Relaxed structures from a DFT study of Ir on Mo's site at the 1/2⟨111⟩ edge dislocation in Mo (Im-3m)

They can include metastable forms and reference structures, such as a clean host or a free molecule. Learned potentials proposed many of the starting structures, and made any amorphous part.

The defect in the dipole's cell (IrMo608), relaxed in PBEsol with the first 428 atoms held:
609
Lattice="39.4671 0 0 0.48 30.9928 -2.5555 0 0 7.6665" pbc="T T T"
Mo 0.737 15.525 -1.279
Mo 19.166 15.548 -1.276
Mo 3.352 15.666 -1.283
Mo 16.553 15.688 -1.271
Mo 5.978 15.79 -1.285
Mo 13.926 15.808 -1.269
Mo 8.623 15.868 -1.281
Mo 11.278 15.875 -1.274
Mo 3.249 20.169 -1.292
Mo 16.651 20.191 -1.264
Mo 5.921 20.255 -1.288
Mo 8.605 20.305 -1.281
Mo 11.294 20.31 -1.274
Mo 13.979 20.27 -1.267
Mo 19.516 24.539 -1.283
Mo 39.84 24.508 -1.276
Mo 3.116 24.606 -1.279
Mo 16.776 24.633 -1.279
Mo 5.853 24.684 -1.278
Mo 8.585 24.732 -1.278
Mo 11.314 24.739 -1.277
Mo 14.043 24.704 -1.277
Mo 22.545 28.731 -1.287
Mo 36.798 28.696 -1.271
Mo 39.632 28.833 -1.274
Mo 19.711 28.874 -1.284
Mo 2.982 28.958 -1.275
Mo 16.897 29.002 -1.282
Mo 5.782 29.067 -1.276
Mo 8.563 29.141 -1.276
Mo 14.105 29.103 -1.283
Mo 11.332 29.156 -1.281
Mo 7.921 9.15 -0.061
Mo 0.536 0.027 -0.001
Mo 17.433 0.123 -0.001
Mo 3.369 0.162 -0.002
Mo 6.193 0.287 -0.003
Mo 14.602 0.259 -0.001
Mo 8.998 0.365 -0.001
Mo 11.792 0.355 -0.001
Mo 26 4.092 0.002
Mo 28.751 4.053 -0.001
Mo 31.499 4.063 -0.003
Mo 34.255 4.121 -0.004
Mo 23.237 4.174 0.003
Mo 37.024 4.211 -0.005
Mo 0.342 4.321 -0.009
Mo 20.457 4.281 0.006
Mo 3.151 4.448 -0.015
Mo 17.654 4.41 0.012
Mo 6.005 4.602 -0.018
Mo 14.806 4.567 0.015
Mo 11.882 4.737 0
Mo 8.942 4.756 -0.001
Mo 26.061 8.509 -0.007
Mo 28.769 8.474 -0.003
Mo 31.477 8.481 0.001
Mo 34.185 8.527 0.005
Mo 23.36 8.578 -0.009
Mo 36.887 8.604 0.007
Mo 20.668 8.673 -0.008
Mo 39.581 8.703 0.005
Mo 2.783 8.817 0
Mo 17.996 8.785 -0.003
Mo 15.368 8.926 0.015
Mo 5.402 8.957 -0.021
Mo 10.372 9.237 0.008
Mo 20.845 13.179 -0.012
Mo 39.395 13.207 0.009
Mo 2.541 13.349 0.006
Mo 18.233 13.32 -0.008
Mo 5.145 13.5 0.004
Mo 15.631 13.474 -0.004
Mo 7.76 13.626 0.002
Mo 13.021 13.609 -0.001
Mo 10.391 13.67 0
Mo 2.426 17.883 -0.013
Mo 18.353 17.864 0.012
Mo 5.066 17.995 -0.012
Mo 15.719 17.981 0.014
Mo 7.724 18.072 -0.007
Mo 10.396 18.096 0.002
Mo 13.065 18.064 0.01
Mo 2.286 22.367 -0.008
Mo 15.813 22.448 0.007
Mo 18.508 22.36 0.006
Mo 4.986 22.452 -0.007
Mo 7.693 22.509 -0.004
Mo 10.401 22.529 0.001
Mo 13.109 22.507 0.004
Mo 21.483 26.634 -0.013
Mo 38.8 26.642 0.008
Mo 2.124 26.756 0.004
Mo 18.688 26.756 -0.007
Mo 4.898 26.854 0.002
Mo 7.657 26.924 0.001
Mo 10.407 26.95 0
Mo 13.156 26.926 -0.003
Mo 15.914 26.857 -0.004
Mo 30.145 30.628 -0.002
Mo 27.348 30.669 -0.003
Mo 32.944 30.681 0
Mo 24.531 30.783 -0.001
Mo 35.763 30.797 -0.001
Mo 21.696 30.924 -0.001
Mo 38.594 30.931 -0.001
Mo 12.836 9.119 0.058
Mo 4.847 6.682 1.25
Mo 7.726 6.818 1.226
Mo 30.587 1.847 1.276
Mo 25.041 1.926 1.281
Mo 27.819 1.855 1.279
Mo 33.362 1.905 1.274
Mo 22.242 2.038 1.281
Mo 36.157 2.006 1.274
Mo 38.969 2.127 1.272
Mo 19.421 2.17 1.283
Mo 2.33 2.26 1.269
Mo 16.58 2.319 1.285
Mo 5.179 2.408 1.269
Mo 8.033 2.543 1.271
Mo 13.721 2.477 1.281
Mo 10.875 2.571 1.279
Mo 25.12 6.316 1.276
Mo 27.85 6.268 1.276
Mo 30.578 6.262 1.276
Mo 33.309 6.298 1.277
Mo 22.385 6.396 1.278
Mo 36.044 6.367 1.277
Mo 19.643 6.496 1.283
Mo 38.785 6.46 1.275
Mo 2.066 6.567 1.267
Mo 16.886 6.612 1.296
Mo 14.068 6.742 1.31
Mo 11.056 6.852 1.3
Mo 22.534 10.842 1.262
Mo 38.594 10.906 1.29
Mo 1.764 11.03 1.288
Mo 19.887 10.957 1.265
Mo 17.268 11.093 1.27
Mo 4.369 11.178 1.281
Mo 14.681 11.264 1.281
Mo 6.945 11.353 1.271
Mo 12.107 11.42 1.286
Mo 9.524 11.462 1.274
Mo 1.608 15.573 1.275
Mo 17.425 15.642 1.284
Mo 4.225 15.71 1.271
Mo 6.857 15.822 1.271
Mo 14.804 15.772 1.287
Mo 9.509 15.879 1.276
Mo 12.163 15.86 1.284
Mo 1.477 20.097 1.264
Mo 4.138 20.201 1.263
Mo 14.872 20.248 1.29
Mo 17.538 20.157 1.291
Mo 6.814 20.276 1.27
Mo 9.502 20.311 1.276
Mo 12.19 20.302 1.284
Mo 1.288 24.542 1.279
Mo 4.029 24.635 1.277
Mo 17.689 24.604 1.276
Mo 6.765 24.704 1.276
Mo 9.495 24.739 1.278
Mo 12.223 24.732 1.278
Mo 14.953 24.684 1.278
Mo 23.495 28.68 1.269
Mo 37.745 28.743 1.284
Mo 20.653 28.828 1.27
Mo 1.106 28.876 1.282
Mo 3.917 28.997 1.28
Mo 17.833 28.961 1.272
Mo 6.712 29.097 1.28
Mo 12.255 29.145 1.275
Mo 15.033 29.074 1.272
Mo 9.486 29.154 1.278
Mo 37.95 4.246 2.55
Mo 1.275 4.361 2.545
Mo 4.096 4.495 2.539
Mo 6.971 4.659 2.537
Mo 26.964 8.493 2.55
Mo 21.564 8.639 2.547
Mo 24.26 8.552 2.547
Mo 6.254 9.014 2.521
Mo 8.748 9.203 2.507
Mo 19.102 13.271 2.546
Mo 3.303 17.923 2.542
Mo 5.95 18.025 2.544
Mo 3.185 22.398 2.547
Mo 5.887 22.475 2.549
Mo 19.617 26.718 2.547
Mo 1.48 0.072 2.554
Mo 18.378 0.075 2.554
Mo 4.312 0.206 2.554
Mo 15.544 0.216 2.554
Mo 7.13 0.321 2.553
Mo 12.727 0.331 2.556
Mo 9.93 0.373 2.554
Mo 24.16 4.143 2.558
Mo 26.917 4.074 2.557
Mo 29.666 4.051 2.554
Mo 32.417 4.078 2.552
Mo 35.176 4.148 2.552
Mo 21.386 4.243 2.561
Mo 18.592 4.365 2.566
Mo 15.761 4.51 2.57
Mo 12.871 4.684 2.567
Mo 9.923 4.78 2.555
Mo 29.671 8.472 2.554
Mo 32.38 8.492 2.558
Mo 35.087 8.55 2.561
Mo 37.787 8.635 2.562
Mo 1.008 8.739 2.56
Mo 18.882 8.746 2.551
Mo 3.665 8.86 2.552
Mo 16.235 8.876 2.562
Mo 13.665 9.045 2.599
Mo 11.18 9.222 2.593
Mo 0.801 13.253 2.564
Mo 3.409 13.399 2.561
Mo 16.498 13.422 2.551
Mo 6.015 13.547 2.559
Mo 13.892 13.569 2.553
Mo 8.635 13.652 2.557
Mo 11.269 13.661 2.556
Mo 16.6 17.945 2.569
Mo 13.952 18.041 2.567
Mo 8.614 18.086 2.55
Mo 11.287 18.092 2.56
Mo 16.712 22.421 2.562
Mo 8.596 22.52 2.553
Mo 11.304 22.526 2.557
Mo 14.012 22.491 2.56
Mo 39.732 26.682 2.562
Mo 3.05 26.791 2.558
Mo 16.837 26.826 2.55
Mo 5.819 26.882 2.557
Mo 8.574 26.938 2.556
Mo 11.323 26.948 2.554
Mo 14.074 26.907 2.552
Mo 28.282 30.645 2.554
Mo 31.076 30.636 2.555
Mo 25.472 30.74 2.554
Mo 33.881 30.716 2.556
Mo 36.706 30.841 2.555
Mo 22.642 30.876 2.555
Mo 39.539 30.976 2.555
Mo 28.742 1.844 3.833
Mo 25.969 1.896 3.836
Mo 31.511 1.86 3.83
Mo 34.292 1.935 3.829
Mo 23.177 1.997 3.836
Mo 37.092 2.045 3.829
Mo 20.364 2.124 3.837
Mo 0.443 2.17 3.827
Mo 3.277 2.308 3.824
Mo 17.53 2.267 3.84
Mo 14.674 2.425 3.839
Mo 6.132 2.458 3.825
Mo 8.98 2.568 3.826
Mo 11.822 2.555 3.837
Mo 26.031 6.296 3.831
Mo 28.759 6.262 3.831
Mo 31.488 6.269 3.831
Mo 34.22 6.318 3.832
Mo 23.297 6.366 3.832
Mo 36.957 6.397 3.832
Mo 0.233 6.494 3.828
Mo 20.558 6.461 3.835
Mo 2.987 6.605 3.816
Mo 17.809 6.572 3.845
Mo 5.788 6.724 3.801
Mo 8.73 6.847 3.791
Mo 36.823 10.834 3.845
Mo 20.767 10.916 3.819
Mo 39.476 10.945 3.845
Mo 18.138 11.045 3.824
Mo 2.636 11.076 3.842
Mo 5.231 11.236 3.833
Mo 15.54 11.203 3.832
Mo 7.805 11.399 3.826
Mo 12.967 11.376 3.841
Mo 10.387 11.468 3.835
Mo 2.48 15.62 3.828
Mo 18.296 15.595 3.837
Mo 15.679 15.732 3.841
Mo 5.101 15.752 3.825
Mo 7.739 15.848 3.828
Mo 13.045 15.837 3.841
Mo 10.394 15.881 3.835
Mo 2.362 20.134 3.819
Mo 18.423 20.121 3.846
Mo 5.028 20.23 3.821
Mo 15.762 20.221 3.846
Mo 7.709 20.293 3.827
Mo 10.398 20.313 3.834
Mo 13.085 20.288 3.841
Mo 2.202 24.575 3.833
Mo 18.602 24.572 3.83
Mo 4.942 24.661 3.832
Mo 7.675 24.72 3.832
Mo 10.405 24.741 3.833
Mo 13.133 24.72 3.833
Mo 15.864 24.66 3.832
Mo 35.848 28.646 3.84
Mo 21.598 28.781 3.825
Mo 38.689 28.789 3.839
Mo 2.045 28.918 3.836
Mo 18.771 28.919 3.827
Mo 4.851 29.034 3.835
Mo 15.964 29.04 3.828
Mo 7.638 29.122 3.835
Mo 13.179 29.128 3.829
Mo 10.409 29.159 3.832
Mo 15.018 6.695 3.86
Mo 12.106 6.833 3.881
Mo 19.324 0.027 5.11
Mo 2.425 0.117 5.11
Mo 5.254 0.248 5.109
Mo 16.488 0.17 5.109
Mo 8.065 0.348 5.109
Mo 13.663 0.298 5.111
Mo 10.86 0.369 5.109
Mo 25.081 4.116 5.113
Mo 27.834 4.061 5.111
Mo 30.582 4.054 5.108
Mo 33.335 4.097 5.107
Mo 22.313 4.207 5.115
Mo 36.099 4.179 5.106
Mo 19.526 4.322 5.119
Mo 38.878 4.283 5.103
Mo 2.211 4.403 5.099
Mo 5.047 4.546 5.093
Mo 16.71 4.458 5.126
Mo 13.843 4.626 5.127
Mo 7.948 4.712 5.099
Mo 10.895 4.772 5.108
Mo 25.16 8.528 5.103
Mo 27.866 8.482 5.106
Mo 30.574 8.474 5.11
Mo 33.283 8.508 5.114
Mo 22.462 8.607 5.102
Mo 35.988 8.576 5.117
Mo 19.774 8.708 5.104
Mo 38.685 8.668 5.117
Mo 1.898 8.776 5.114
Mo 17.114 8.829 5.112
Mo 4.54 8.907 5.101
Mo 14.512 8.981 5.139
Mo 7.095 9.082 5.061
Mo 9.574 9.234 5.087
Mo 19.972 13.224 5.099
Mo 38.521 13.163 5.121
Mo 1.672 13.3 5.119
Mo 4.277 13.45 5.115
Mo 17.365 13.37 5.104
Mo 14.762 13.523 5.107
Mo 6.886 13.59 5.114
Mo 12.146 13.64 5.111
Mo 9.513 13.667 5.112
Mo 1.55 17.84 5.099
Mo 17.478 17.906 5.124
Mo 4.184 17.96 5.098
Mo 14.837 18.013 5.123
Mo 6.836 18.051 5.101
Mo 9.504 18.094 5.109
Mo 12.177 18.081 5.118
Mo 1.388 22.334 5.103
Mo 4.085 22.426 5.103
Mo 17.611 22.392 5.118
Mo 6.79 22.494 5.105
Mo 9.499 22.527 5.11
Mo 12.207 22.519 5.113
Mo 14.913 22.471 5.117
Mo 1.196 26.72 5.116
Mo 20.548 26.677 5.101
Mo 3.974 26.824 5.113
Mo 17.761 26.792 5.105
Mo 6.739 26.905 5.112
Mo 9.491 26.947 5.111
Mo 12.239 26.94 5.108
Mo 14.993 26.884 5.107
Mo 29.214 30.631 5.111
Mo 26.411 30.701 5.109
Mo 32.009 30.654 5.112
Mo 23.587 30.829 5.11
Mo 34.821 30.755 5.111
Mo 37.65 30.886 5.111
Mo 20.75 30.972 5.11
Mo 12.011 9.179 5.168
Mo 6.746 6.771 6.35
Mo 29.665 1.842 6.388
Mo 26.895 1.872 6.391
Mo 32.435 1.88 6.385
Mo 24.11 1.959 6.391
Mo 35.223 1.969 6.385
Mo 21.304 2.08 6.392
Mo 38.03 2.085 6.383
Mo 1.385 2.214 6.382
Mo 18.477 2.218 6.394
Mo 4.227 2.357 6.38
Mo 15.628 2.372 6.396
Mo 7.084 2.505 6.384
Mo 12.77 2.521 6.391
Mo 9.927 2.575 6.386
Mo 24.209 6.34 6.387
Mo 26.94 6.28 6.386
Mo 29.668 6.26 6.387
Mo 32.398 6.281 6.387
Mo 35.132 6.341 6.387
Mo 21.472 6.427 6.389
Mo 37.871 6.428 6.387
Mo 1.149 6.53 6.381
Mo 18.727 6.533 6.397
Mo 3.913 6.644 6.367
Mo 15.956 6.653 6.412
Mo 13.098 6.794 6.433
Mo 9.837 6.851 6.375
Mo 21.649 10.878 6.373
Mo 37.71 10.868 6.401
Mo 0.888 10.987 6.401
Mo 19.011 11 6.377
Mo 3.505 11.125 6.396
Mo 16.403 11.146 6.383
Mo 6.089 11.297 6.385
Mo 13.826 11.325 6.396
Mo 8.665 11.438 6.381
Mo 11.248 11.452 6.396
Ir 29.689 19.501 -1.284
Mo 27.062 19.633 -1.304
Mo 32.314 19.605 -1.257
Mo 24.521 19.799 -1.287
Mo 34.856 19.767 -1.27
Mo 37.437 19.927 -1.286
Mo 21.935 19.954 -1.273
Mo 0.597 20.057 -1.291
Mo 19.305 20.083 -1.267
Mo 27.972 24.155 -1.329
Mo 25.059 24.303 -1.309
Mo 22.266 24.427 -1.294
Mo 37.085 24.399 -1.262
Mo 28.251 28.446 -1.283
Mo 31.095 28.433 -1.274
Mo 33.942 28.542 -1.273
Mo 25.4 28.574 -1.285
Mo 31.334 24.136 -1.237
Mo 34.281 24.275 -1.246
Mo 26.404 21.949 -0.057
Mo 28.786 12.912 -0.007
Mo 31.458 12.916 0.003
Mo 26.119 12.958 -0.014
Mo 34.121 12.978 0.01
Mo 23.473 13.056 -0.015
Mo 36.768 13.08 0.011
Mo 28.792 17.311 0.017
Mo 26.182 17.435 -0.008
Mo 31.417 17.381 -0.018
Mo 34.056 17.454 0
Mo 23.576 17.578 -0.001
Mo 36.664 17.602 -0.003
Mo 20.969 17.727 0.006
Mo 39.271 17.75 -0.009
Mo 28.873 21.809 -0.035
Mo 31.315 21.752 0.035
Mo 33.813 21.995 0.045
Mo 23.837 22.124 -0.014
Mo 36.408 22.143 0.006
Mo 21.189 22.255 0.001
Mo 39.064 22.264 -0.005
Mo 30.152 26.223 -0.003
Mo 27.202 26.315 -0.016
Mo 33.099 26.338 0.016
Mo 24.313 26.488 -0.016
Mo 35.976 26.507 0.014
Mo 27.986 19.583 1.201
Mo 26.008 24.253 1.241
Mo 27.881 10.699 1.271
Mo 30.57 10.691 1.277
Mo 33.258 10.726 1.284
Mo 25.201 10.754 1.264
Mo 35.934 10.802 1.29
Mo 27.904 15.127 1.279
Mo 30.562 15.127 1.278
Mo 25.271 15.231 1.267
Mo 33.208 15.191 1.276
Mo 35.846 15.291 1.286
Mo 22.647 15.357 1.269
Mo 38.463 15.429 1.28
Mo 20.036 15.499 1.276
Mo 30.557 19.544 1.311
Mo 33.122 19.644 1.302
Mo 25.395 19.735 1.268
Mo 35.702 19.825 1.277
Mo 22.804 19.905 1.28
Mo 20.186 20.042 1.287
Mo 38.31 19.973 1.268
Mo 29.024 24.169 1.266
Mo 32.333 24.169 1.322
Mo 35.225 24.321 1.307
Mo 23.189 24.388 1.256
Mo 38.006 24.437 1.288
Mo 20.43 24.503 1.27
Mo 29.199 28.43 1.274
Mo 26.353 28.524 1.271
Mo 32.042 28.457 1.282
Mo 34.894 28.592 1.284
Mo 27.007 12.939 2.544
Mo 24.354 13.022 2.542
Mo 21.719 13.136 2.542
Mo 37.531 17.653 2.549
Mo 0.676 17.795 2.545
Mo 29.704 21.764 2.54
Mo 27.241 21.877 2.491
Mo 24.707 22.074 2.532
Mo 0.491 22.3 2.549
Mo 25.272 26.43 2.539
Mo 22.421 26.589 2.541
Mo 29.676 12.902 2.552
Mo 32.347 12.932 2.562
Mo 35.005 13.009 2.564
Mo 37.646 13.119 2.567
Mo 29.682 17.335 2.554
Mo 27.057 17.399 2.552
Mo 32.309 17.381 2.555
Mo 24.444 17.526 2.553
Mo 34.927 17.501 2.554
Mo 21.841 17.679 2.56
Mo 19.228 17.819 2.565
Mo 32.152 21.841 2.617
Mo 34.67 22.044 2.581
Mo 22.079 22.214 2.553
Mo 37.289 22.187 2.556
Mo 19.406 22.327 2.561
Mo 31.133 26.246 2.553
Mo 28.185 26.271 2.554
Mo 34.062 26.394 2.571
Mo 36.922 26.555 2.569
Mo 26.093 10.731 3.821
Mo 28.778 10.692 3.828
Mo 31.468 10.696 3.834
Mo 34.152 10.748 3.842
Mo 23.421 10.81 3.818
Mo 28.795 15.131 3.828
Mo 31.455 15.119 3.826
Mo 26.154 15.206 3.83
Mo 34.093 15.214 3.841
Mo 23.52 15.311 3.822
Mo 36.72 15.336 3.839
Mo 20.907 15.451 3.829
Mo 39.334 15.477 3.834
Mo 28.819 19.56 3.793
Mo 26.256 19.673 3.805
Mo 33.983 19.701 3.84
Mo 23.673 19.855 3.831
Mo 36.569 19.877 3.829
Mo 21.06 19.999 3.84
Mo 39.184 20.016 3.821
Mo 26.987 24.198 3.792
Mo 30.196 24.165 3.829
Mo 24.117 24.347 3.804
Mo 21.346 24.466 3.822
Mo 38.924 24.474 3.839
Mo 30.148 28.427 3.834
Mo 27.303 28.479 3.829
Mo 32.99 28.496 3.838
Mo 24.447 28.626 3.825
Mo 31.39 19.564 3.903
Mo 33.319 24.222 3.873
Mo 36.158 24.361 3.855
Mo 27.896 12.921 5.102
Mo 30.567 12.91 5.112
Mo 33.237 12.949 5.12
Mo 25.236 12.99 5.096
Mo 35.888 13.042 5.121
Mo 22.595 13.095 5.097
Mo 30.572 17.304 5.091
Mo 27.949 17.396 5.125
Mo 33.186 17.413 5.114
Mo 25.313 17.479 5.107
Mo 22.708 17.628 5.112
Mo 35.795 17.552 5.109
Mo 38.402 17.702 5.103
Mo 20.1 17.774 5.119
Mo 28.076 21.787 5.059
Mo 30.526 21.798 5.125
Mo 25.568 22.027 5.07
Mo 35.536 22.095 5.125
Mo 22.961 22.171 5.104
Mo 38.176 22.228 5.108
Mo 20.3 22.29 5.114
Mo 29.177 26.234 5.115
Mo 32.121 26.283 5.12
Mo 26.231 26.372 5.094
Mo 23.365 26.54 5.095
Mo 35.025 26.455 5.125
Mo 37.863 26.6 5.122
Mo 32.987 21.908 5.172
Mo 26.987 10.713 6.379
Mo 29.674 10.688 6.386
Mo 32.363 10.71 6.393
Mo 24.31 10.779 6.374
Mo 35.044 10.772 6.4
Mo 29.679 15.122 6.385
Mo 27.029 15.167 6.379
Mo 32.331 15.156 6.394
Mo 34.971 15.25 6.396
Mo 24.393 15.269 6.378
Mo 21.777 15.404 6.382
Mo 37.591 15.383 6.393
